Relaxed structures from a DFT study of Si on In's site at the antiphase boundary on (110) in InP (F-43m)

They can include metastable forms and reference structures, such as a clean host or a free molecule. Learned potentials proposed many of the starting structures, and made any amorphous part.

A guest at one site (In95P96Si, charge +1), relaxed in r2SCAN:
192
Lattice="0 11.8138 0 -12.5304 0 0 0 0 33.4291" pbc="T T T"
P -8.362 4.781 1.016
P -4.167 4.781 1.016
P 0.001 4.774 1.007
P -8.345 10.659 0.996
P -4.184 10.659 0.996
In -10.442 3.298 1.061
In -6.265 3.311 1.075
In -2.088 3.298 1.061
In -10.439 9.196 1.083
In -6.265 9.171 1.079
In -2.09 9.196 1.083
P 0.001 10.671 1.067
In -8.34 0.335 3.053
In -4.19 0.336 3.053
In 0.001 0.364 3.126
In -8.382 6.241 3.107
In -4.148 6.241 3.107
In 0.001 6.254 3.079
P -10.432 1.804 3.155
P -6.265 1.82 3.167
P -2.097 1.804 3.155
P -6.265 7.685 3.186
P -10.463 7.756 3.214
P -2.067 7.756 3.214
P -8.338 10.679 5.135
P -4.191 10.679 5.135
In -10.481 3.263 5.248
In -2.049 3.263 5.248
P -8.382 4.732 5.174
P -4.147 4.732 5.174
P 0.001 4.771 5.155
In -6.265 3.298 5.263
In -10.434 9.249 5.312
In -6.265 9.186 5.26
In -2.095 9.249 5.312
P 0.001 10.828 5.365
In -8.358 0.139 7.33
In -4.172 0.139 7.33
Si 0 0.237 7.305
P -10.602 1.588 7.335
P -1.928 1.588 7.335
P -6.265 1.715 7.348
In -8.365 6.089 7.334
In -4.165 6.089 7.334
In 0.001 6.096 7.334
P -10.447 7.644 7.35
P -2.083 7.644 7.35
P -6.265 7.615 7.35
P -10.497 2.625 9.308
P -2.032 2.625 9.308
P -6.265 2.69 9.338
In -8.381 4.194 9.328
In -4.149 4.194 9.328
P -6.265 8.589 9.342
P -10.472 8.664 9.315
P -2.058 8.664 9.315
In 0 10.255 9.288
In 0 4.237 9.36
In -8.34 10.14 9.39
In -4.189 10.14 9.39
In -6.265 1.132 11.444
In -6.265 6.989 11.417
In -10.458 7.057 11.417
In -2.071 7.057 11.417
In -10.435 1.122 11.451
In -2.094 1.122 11.451
P -8.385 5.551 11.499
P -4.144 5.551 11.499
P 0.001 5.566 11.531
P 0.001 11.483 11.509
P -8.348 11.473 11.554
P -4.181 11.473 11.554
P -10.442 2.626 13.522
P -6.265 2.641 13.516
P -2.087 2.626 13.522
P -10.439 8.525 13.518
P -6.265 8.5 13.504
P -2.091 8.525 13.518
In -8.36 4.11 13.611
In -4.169 4.109 13.611
In 0 4.101 13.622
In -8.344 9.989 13.628
In -4.186 9.989 13.628
In 0 9.989 13.595
In -10.44 1.14 15.621
In -2.09 1.14 15.621
In -6.265 1.155 15.618
In -6.265 7.049 15.625
In -10.443 7.052 15.626
In -2.087 7.052 15.626
P -8.355 5.577 15.69
P -4.174 5.577 15.69
P 0.001 5.577 15.696
P -8.348 11.482 15.69
P -4.182 11.482 15.69
P 0.001 11.479 15.666
P -10.442 2.62 17.706
P -6.265 2.625 17.709
P -2.088 2.62 17.706
P -10.441 8.535 17.707
P -6.265 8.531 17.708
P -2.089 8.534 17.707
In -8.355 4.097 17.788
In -4.175 4.097 17.788
In 0.001 4.095 17.791
In -8.351 10.008 17.791
In -4.179 10.008 17.791
In 0.001 10.008 17.777
In -10.442 1.142 19.791
In -6.265 1.144 19.791
In -2.088 1.142 19.791
In -6.265 7.048 19.789
In -10.442 7.051 19.789
In -2.087 7.051 19.79
P -8.355 5.575 19.881
P -4.175 5.575 19.881
P 0.001 5.575 19.882
P -8.352 11.483 19.885
P -4.177 11.483 19.885
P 0.001 11.481 19.876
P -10.442 2.615 21.865
P -6.265 2.617 21.865
P -2.087 2.615 21.865
P -10.442 8.523 21.865
P -6.265 8.521 21.864
P -2.088 8.523 21.865
In -8.354 4.082 21.981
In -4.175 4.082 21.981
In 0.001 4.082 21.982
In -8.352 9.988 21.982
In -4.177 9.988 21.982
In 0.001 9.989 21.98
In -10.442 1.289 24.047
In -6.265 1.291 24.047
In -2.088 1.289 24.047
In -10.442 7.197 24.048
In -6.265 7.196 24.046
In -2.088 7.197 24.048
P -8.354 5.66 24.068
P -4.175 5.66 24.068
P 0.001 5.661 24.069
P -8.353 11.567 24.068
P -4.177 11.567 24.068
P 0.001 11.566 24.072
In -10.442 3.145 26.079
In -6.265 3.146 26.079
In -2.087 3.145 26.079
P -8.354 4.682 26.061
P -4.175 4.682 26.061
P 0.001 4.683 26.061
In -10.441 9.051 26.081
In -6.265 9.05 26.079
In -2.088 9.051 26.081
P -8.353 10.588 26.06
P -4.177 10.588 26.06
P 0.001 10.588 26.066
In -8.352 0.355 28.142
In -4.177 0.355 28.142
In -8.355 6.261 28.146
In -4.174 6.261 28.146
In 0.001 6.262 28.145
In 0.001 0.351 28.157
P -10.442 1.818 28.262
P -6.265 1.822 28.263
P -2.087 1.818 28.262
P -10.442 7.73 28.268
P -6.265 7.725 28.263
P -2.087 7.73 28.268
P -8.357 4.766 30.247
P -4.173 4.766 30.247
P 0.001 4.765 30.245
P -8.351 10.675 30.243
P -4.178 10.675 30.243
In -10.443 3.288 30.334
In -6.265 3.296 30.335
In -2.086 3.288 30.334
In -10.442 9.204 30.341
In -6.265 9.199 30.334
In -2.088 9.204 30.341
P 0.001 10.679 30.27
In -8.346 0.337 32.334
In -4.183 0.337 32.334
In -8.357 6.245 32.336
In -4.172 6.245 32.336
In 0.001 6.246 32.333
In 0.001 0.333 32.375
P -10.44 1.807 32.42
P -6.265 1.822 32.424
P -2.089 1.807 32.42
P -10.444 7.722 32.426
P -6.265 7.712 32.414
P -2.085 7.722 32.426

A guest at one site (In95P96Si, charge +1), relaxed in r2SCAN:
192
Lattice="0 11.8138 0 -12.5304 0 0 0 0 33.4291" pbc="T T T"
P -8.347 4.75 1.003
P -4.177 4.759 0.995
P -0.006 4.75 1.003
P -4.177 10.629 1.023
P -12.514 10.7 1.049
P -8.37 10.7 1.049
In -10.442 3.307 1.126
In -6.256 3.279 1.062
In -2.097 3.279 1.062
In -10.442 9.201 1.083
In -6.294 9.178 1.115
In -2.06 9.179 1.115
In -4.177 0.317 3.074
In -8.349 0.37 3.131
In -0.004 0.37 3.131
In -12.481 6.192 3.09
In -8.403 6.192 3.09
In -4.177 6.217 3.078
P -6.253 1.815 3.17
P -2.1 1.815 3.17
P -10.442 7.716 3.182
P -6.294 7.654 3.202
P -2.059 7.654 3.202
P -10.442 1.931 3.379
P -4.177 10.661 5.147
Si -10.442 3.304 5.241
P -12.334 4.618 5.16
P -8.55 4.618 5.16
P -4.177 4.747 5.158
P -8.345 10.663 5.154
P -0.008 10.663 5.154
In -6.289 3.267 5.276
In -2.064 3.267 5.276
In -10.442 9.215 5.265
In -6.26 9.19 5.256
In -2.094 9.19 5.256
P -10.442 1.848 7.134
In -12.512 0.225 7.296
In -8.372 0.225 7.296
In -4.177 0.169 7.332
In -12.492 6.065 7.333
In -8.392 6.065 7.333
In -4.177 6.085 7.334
P -10.442 7.639 7.34
P -6.282 7.602 7.313
P -2.071 7.602 7.313
P -6.26 1.72 7.361
P -2.094 1.72 7.361
P -10.442 2.729 9.208
P -6.258 2.702 9.348
P -2.095 2.702 9.348
P -10.442 8.611 9.333
P -6.298 8.607 9.297
P -2.055 8.607 9.297
In -4.177 10.116 9.348
In -12.504 10.175 9.345
In -8.38 10.175 9.345
In -8.337 4.239 9.372
In -4.177 4.249 9.375
In -0.017 4.238 9.372
In -10.442 1.136 11.368
In -6.255 1.123 11.435
In -2.098 1.123 11.435
In -10.442 7.038 11.433
In -6.275 7.051 11.418
In -2.079 7.051 11.418
P -12.529 5.571 11.536
P -8.355 5.571 11.536
P -4.177 5.593 11.536
P -12.529 11.485 11.525
P -8.355 11.485 11.525
P -4.177 11.454 11.524
P -10.442 2.625 13.474
P -6.259 2.628 13.516
P -2.094 2.628 13.516
P -10.442 8.535 13.518
P -6.271 8.537 13.512
P -2.083 8.537 13.512
In -8.352 4.096 13.616
In -4.177 4.113 13.617
In -0.001 4.096 13.616
In -12.526 10.013 13.615
In -8.358 10.013 13.615
In -4.177 10.004 13.621
In -10.442 1.154 15.597
In -6.262 1.153 15.621
In -2.092 1.153 15.621
In -10.442 7.056 15.621
In -6.269 7.059 15.617
In -2.085 7.059 15.617
P -8.355 5.578 15.689
P -4.177 5.588 15.693
P 0.001 5.578 15.689
P -8.354 11.494 15.686
P -4.177 11.488 15.691
P 0 11.494 15.686
P -10.442 2.627 17.695
P -6.264 2.63 17.71
P -2.089 2.63 17.71
P -10.442 8.536 17.707
P -6.268 8.536 17.706
P -2.086 8.536 17.706
In -8.354 4.103 17.788
In -4.177 4.107 17.789
In 0.001 4.103 17.788
In -12.529 10.014 17.785
In -8.355 10.014 17.785
In -4.177 10.009 17.788
In -10.442 1.149 19.784
In -6.264 1.147 19.79
In -2.089 1.147 19.79
In -10.442 7.055 19.79
In -6.267 7.055 19.789
In -2.087 7.055 19.789
P -8.355 5.578 19.884
P -4.177 5.582 19.885
P 0.001 5.579 19.884
P -8.354 11.487 19.883
P -4.177 11.485 19.884
P 0 11.487 19.883
P -10.442 2.616 21.868
P -6.265 2.617 21.868
P -2.089 2.617 21.868
P -10.442 8.525 21.868
P -6.267 8.524 21.868
P -2.087 8.524 21.868
In -8.354 4.083 21.982
In -4.177 4.085 21.981
In 0 4.083 21.982
In -8.354 9.992 21.981
In -4.177 9.989 21.982
In 0.001 9.992 21.981
In -6.264 1.289 24.048
In -2.09 1.289 24.048
In -10.442 7.197 24.049
In -6.267 7.197 24.049
In -2.087 7.197 24.049
In -10.442 1.291 24.052
P -8.355 5.658 24.074
P -4.177 5.662 24.072
P 0.001 5.658 24.074
P -8.354 11.567 24.075
P -4.177 11.564 24.073
P 0 11.567 24.075
In -10.442 3.14 26.096
In -6.263 3.143 26.081
In -2.09 3.143 26.081
P -8.354 4.678 26.066
P -4.177 4.683 26.064
P 0 4.678 26.066
In -6.267 9.049 26.085
In -2.086 9.049 26.085
In -10.442 9.05 26.084
P -8.354 10.59 26.068
P -4.177 10.585 26.066
P 0.001 10.59 26.068
In -4.177 0.351 28.148
In -4.177 6.261 28.148
In -8.354 0.355 28.153
In 0 0.355 28.153
In -12.529 6.253 28.151
In -8.355 6.253 28.151
P -10.442 1.821 28.29
P -6.263 1.819 28.268
P -2.09 1.819 28.268
P -10.442 7.722 28.269
P -6.269 7.723 28.271
P -2.085 7.723 28.271
P -4.177 10.663 30.247
In -6.259 3.288 30.342
In -2.094 3.288 30.342
P -8.353 4.758 30.257
P -4.177 4.773 30.254
P 0 4.758 30.257
In -10.442 9.196 30.339
In -6.269 9.196 30.344
In -2.084 9.196 30.344
P -12.528 10.673 30.257
P -8.356 10.673 30.257
In -10.442 3.284 30.377
In -12.528 6.245 32.338
In -8.356 6.245 32.338
In -4.177 6.257 32.342
In -8.352 0.328 32.352
In -4.177 0.303 32.35
In -0.001 0.328 32.352
P -6.258 1.792 32.42
P -2.095 1.792 32.419
P -10.442 7.722 32.43
P -6.275 7.725 32.437
P -2.079 7.725 32.437
P -10.442 1.802 32.481

A guest at one site (In95P96Si, charge +1), relaxed in r2SCAN:
192
Lattice="0 11.8138 0 -12.5304 0 0 0 0 33.4291" pbc="T T T"
P -8.384 4.715 1.026
P -4.145 4.715 1.026
P 0 4.762 1.001
P -8.343 10.667 0.99
P -4.187 10.667 0.99
In -10.487 3.24 1.075
In -2.043 3.241 1.075
In -6.265 3.275 1.075
In -10.446 9.234 1.131
In -6.265 9.168 1.082
In -2.085 9.234 1.131
P 0 10.821 1.214
In -8.374 0.301 3.072
In -4.156 0.301 3.072
Si 0 0.333 3.097
In -8.359 6.22 3.081
In -4.172 6.22 3.08
In 0 6.24 3.074
P -10.632 1.661 3.166
P -1.898 1.661 3.165
P -6.265 1.793 3.169
P -10.443 7.712 3.182
P -6.265 7.69 3.178
P -2.087 7.711 3.182
P 0.001 10.82 4.962
P -8.388 4.71 5.125
P -4.143 4.71 5.125
P 0 4.772 5.146
In -10.443 9.256 5.226
In -2.086 9.256 5.226
P -8.34 10.685 5.16
P -4.189 10.685 5.16
In -10.494 3.254 5.264
In -6.265 3.289 5.264
In -2.037 3.254 5.264
In -6.265 9.189 5.267
In 0 0.189 7.273
In -8.387 6.083 7.298
In -4.143 6.083 7.298
In 0 6.105 7.332
P -6.265 7.597 7.325
P -10.459 7.666 7.309
P -2.07 7.666 7.309
In -8.34 0.187 7.352
In -4.191 0.187 7.352
P -10.439 1.711 7.352
P -6.265 1.736 7.354
P -2.091 1.711 7.352
P -10.447 2.705 9.334
P -6.265 2.727 9.337
P -2.082 2.704 9.334
P -10.44 8.609 9.318
P -6.265 8.581 9.318
P -2.09 8.609 9.318
In 0 10.132 9.318
In 0.001 4.248 9.364
In -8.365 4.253 9.359
In -4.164 4.253 9.359
In -8.344 10.133 9.366
In -4.187 10.133 9.366
In -10.439 1.125 11.428
In -6.265 1.138 11.429
In -2.091 1.124 11.428
In -10.444 7.037 11.427
In -6.265 7.029 11.431
In -2.086 7.037 11.427
P -8.357 5.57 11.538
P -4.173 5.57 11.538
P 0 5.57 11.539
P -8.348 11.474 11.534
P -4.182 11.474 11.534
P 0 11.473 11.494
P -10.442 2.62 13.516
P -6.265 2.626 13.521
P -2.087 2.62 13.516
P -10.441 8.536 13.512
P -6.265 8.53 13.517
P -2.088 8.536 13.513
In -8.355 4.097 13.62
In -4.174 4.096 13.62
In 0 4.095 13.62
In -8.35 10.007 13.62
In -4.179 10.007 13.62
In 0.001 10.01 13.594
In -10.442 1.147 15.621
In -6.264 1.149 15.624
In -2.087 1.146 15.621
In -10.443 7.058 15.617
In -6.264 7.054 15.621
In -2.086 7.058 15.617
P -8.355 5.581 15.692
P -4.174 5.58 15.692
P 0.001 5.58 15.692
P -8.352 11.487 15.695
P -4.177 11.487 15.695
P 0.001 11.483 15.678
P -10.442 2.626 17.71
P -6.264 2.629 17.712
P -2.087 2.626 17.71
P -10.441 8.534 17.709
P -6.264 8.532 17.71
P -2.087 8.534 17.709
In -8.355 4.103 17.789
In -4.174 4.103 17.789
In 0.001 4.103 17.789
In -8.352 10.008 17.79
In -4.177 10.008 17.79
In 0.001 10.01 17.781
In -10.442 1.145 19.79
In -6.265 1.147 19.791
In -2.087 1.145 19.79
In -10.442 7.054 19.79
In -6.265 7.051 19.79
In -2.087 7.055 19.791
P -8.354 5.579 19.886
P -4.174 5.579 19.886
P 0.001 5.579 19.886
P -8.353 11.485 19.886
P -4.176 11.486 19.886
P 0.001 11.483 19.884
P -10.442 2.616 21.869
P -6.264 2.62 21.868
P -2.086 2.616 21.87
P -10.441 8.525 21.871
P -6.264 8.523 21.869
P -2.087 8.525 21.871
In -8.354 4.084 21.982
In -4.174 4.084 21.982
In 0.001 4.084 21.982
In -8.352 9.99 21.981
In -4.177 9.99 21.981
In 0.001 9.992 21.985
In -10.441 1.289 24.048
In -6.264 1.292 24.047
In -2.088 1.289 24.048
In -6.264 7.196 24.049
P -8.354 5.661 24.076
P -4.175 5.661 24.076
P 0.001 5.661 24.074
In -10.442 7.199 24.051
In -2.088 7.199 24.051
P -8.352 11.568 24.072
P -4.177 11.568 24.072
P 0.001 11.566 24.086
In -10.443 3.142 26.082
In -6.265 3.147 26.08
In -2.087 3.141 26.082
P -8.355 4.682 26.068
P -4.174 4.682 26.068
P 0.001 4.682 26.066
In -10.441 9.054 26.086
In -6.265 9.052 26.081
In -2.089 9.053 26.086
P -8.352 10.592 26.065
P -4.178 10.592 26.065
P 0.001 10.589 26.082
In -8.346 0.356 28.146
In -4.183 0.356 28.146
In -8.357 6.263 28.149
In -4.172 6.263 28.149
In 0.001 6.264 28.143
In 0.001 0.35 28.18
P -10.441 1.817 28.271
P -6.265 1.833 28.273
P -2.089 1.817 28.271
P -10.444 7.732 28.275
P -6.264 7.722 28.264
P -2.085 7.732 28.275
P -8.346 10.661 30.241
P -4.184 10.661 30.241
In -10.442 3.3 30.331
In -6.265 3.314 30.342
In -2.087 3.3 30.331
P -8.362 4.783 30.263
P -4.167 4.783 30.263
P 0 4.776 30.252
In -6.265 9.173 30.348
P 0 10.676 30.309
In -10.441 9.2 30.35
In -2.089 9.2 30.35
In -8.342 0.329 32.32
In -4.188 0.329 32.32
In 0 6.255 32.34
In 0 0.363 32.39
P -10.431 1.802 32.408
P -6.265 1.813 32.412
P -2.098 1.803 32.409
In -8.383 6.237 32.375
In -4.147 6.237 32.375
P -6.265 7.684 32.437
P -10.462 7.755 32.463
P -2.068 7.755 32.463

A guest at one site (In95P96Si, charge +1), relaxed in r2SCAN:
192
Lattice="0 11.8138 0 -12.5304 0 0 0 0 33.4291" pbc="T T T"
Si -10.441 3.283 1.047
P -12.338 4.61 1
P -8.544 4.609 1
P -4.176 4.746 1.001
P -4.176 10.642 0.998
P -8.353 10.658 0.997
P 0 10.658 0.997
In -6.283 3.251 1.078
In -2.068 3.251 1.078
In -10.442 9.188 1.08
In -6.268 9.168 1.077
In -2.085 9.168 1.077
P -10.442 1.96 2.943
In -12.525 0.379 3.021
In -8.359 0.38 3.021
In -4.177 0.313 3.071
In -12.481 6.192 3.074
In -8.402 6.191 3.074
In -4.176 6.231 3.079
P -6.298 7.668 3.15
P -2.055 7.668 3.15
P -6.255 1.81 3.18
P -2.098 1.81 3.18
P -10.441 7.717 3.173
P -4.176 10.648 5.131
P -12.507 10.724 5.106
P -8.376 10.724 5.106
In -10.442 3.322 5.22
P -8.346 4.76 5.159
P -4.176 4.773 5.157
P -0.007 4.76 5.158
In -6.296 9.212 5.232
In -2.056 9.213 5.232
In -6.254 3.3 5.283
In -2.099 3.3 5.283
In -10.441 9.229 5.266
In -8.35 0.182 7.324
In -4.176 0.167 7.323
In -0.002 0.182 7.324
P -10.442 1.714 7.301
P -6.26 1.717 7.347
P -2.093 1.717 7.347
In -12.529 6.105 7.339
In -8.354 6.105 7.339
In -4.176 6.117 7.333
P -10.442 7.645 7.341
P -6.273 7.65 7.332
P -2.08 7.65 7.332
P -10.441 2.704 9.295
P -6.259 2.705 9.333
P -2.093 2.705 9.333
P -10.441 8.614 9.338
P -6.268 8.613 9.332
P -2.084 8.613 9.332
In -8.351 4.239 9.359
In -0.002 4.238 9.359
In -4.176 4.252 9.362
In -12.529 10.149 9.364
In -8.354 10.149 9.364
In -4.176 10.144 9.367
In -10.441 1.135 11.413
In -6.262 1.132 11.432
In -2.09 1.132 11.432
In -10.441 7.033 11.431
In -6.267 7.035 11.428
In -2.085 7.035 11.428
P -12.529 5.565 11.536
P -8.354 5.565 11.536
P -4.176 5.572 11.541
P -8.353 11.483 11.535
P -4.176 11.477 11.54
P 0.001 11.483 11.535
P -10.441 2.624 13.514
P -6.264 2.626 13.523
P -2.089 2.626 13.523
P -10.441 8.532 13.519
P -6.267 8.532 13.519
P -2.086 8.532 13.519
In -8.354 4.098 13.622
In -4.176 4.1 13.623
In 0.001 4.098 13.621
In -12.529 10.009 13.618
In -8.354 10.009 13.617
In -4.176 10.004 13.621
In -10.441 1.149 15.62
In -6.264 1.148 15.623
In -2.089 1.148 15.623
In -10.441 7.057 15.622
In -6.266 7.057 15.622
In -2.086 7.057 15.622
P -12.529 5.58 15.697
P -8.354 5.58 15.697
P -4.176 5.583 15.698
P -8.353 11.488 15.696
P -4.176 11.486 15.697
P 0.001 11.488 15.696
P -10.441 2.625 17.716
P -6.264 2.627 17.714
P -2.088 2.627 17.714
P -10.441 8.534 17.715
P -6.266 8.534 17.715
P -2.087 8.534 17.715
In -8.354 4.102 17.791
In -4.176 4.104 17.791
In 0.001 4.102 17.791
In -12.529 10.01 17.791
In -8.354 10.01 17.79
In -4.176 10.008 17.791
In -10.441 1.147 19.798
In -6.264 1.145 19.791
In -2.089 1.145 19.791
In -10.441 7.053 19.793
In -6.266 7.053 19.793
In -2.087 7.053 19.793
P -12.529 5.578 19.891
P -8.354 5.578 19.891
P -4.176 5.58 19.89
P -8.353 11.485 19.891
P -4.176 11.483 19.89
P 0.001 11.486 19.891
P -10.441 2.615 21.885
P -6.264 2.616 21.871
P -2.089 2.616 21.871
P -10.441 8.523 21.875
P -6.267 8.523 21.876
P -2.086 8.524 21.876
In -8.353 4.081 21.984
In -4.176 4.084 21.982
In 0.001 4.081 21.984
In -12.529 9.992 21.986
In -8.354 9.992 21.986
In -4.176 9.988 21.983
In -6.262 1.291 24.048
In -2.09 1.291 24.048
In -10.441 1.292 24.068
P -12.528 5.653 24.081
P -8.355 5.653 24.081
P -4.176 5.661 24.076
In -10.442 7.191 24.05
In -6.268 7.193 24.052
In -2.085 7.193 24.052
P -8.353 11.571 24.082
P -4.176 11.565 24.078
P 0 11.571 24.082
In -10.441 3.136 26.121
In -6.257 3.144 26.082
In -2.096 3.144 26.082
P -8.352 4.677 26.075
P -4.176 4.694 26.074
P 0 4.677 26.075
In -10.442 9.05 26.078
In -6.269 9.049 26.084
In -2.084 9.049 26.084
P -12.528 10.589 26.072
P -8.355 10.589 26.072
P -4.176 10.579 26.066
In -12.528 6.269 28.141
In -8.354 6.269 28.141
In -4.176 6.282 28.149
In -8.351 0.349 28.156
In -4.176 0.325 28.157
In -0.002 0.348 28.156
P -10.442 1.811 28.323
P -6.258 1.805 28.263
P -2.095 1.804 28.263
P -10.441 7.737 28.274
P -6.274 7.742 28.282
P -2.078 7.742 28.282
P -8.346 4.756 30.236
P -4.176 4.767 30.235
P -0.007 4.757 30.237
In -6.255 3.285 30.322
In -2.098 3.285 30.322
In -10.441 9.208 30.345
P -4.176 10.635 30.264
P -12.513 10.706 30.288
P -8.369 10.706 30.288
In -10.442 3.316 30.377
In -6.294 9.187 30.376
In -2.059 9.187 30.376
In -4.176 0.309 32.34
In -12.484 6.192 32.341
In -8.4 6.192 32.341
In -4.176 6.222 32.336
In -8.353 0.371 32.387
In 0.001 0.371 32.386
P -6.252 1.811 32.409
P -2.1 1.811 32.409
P -10.441 7.713 32.422
P -6.295 7.659 32.443
P -2.058 7.659 32.443
P -10.441 1.945 32.601
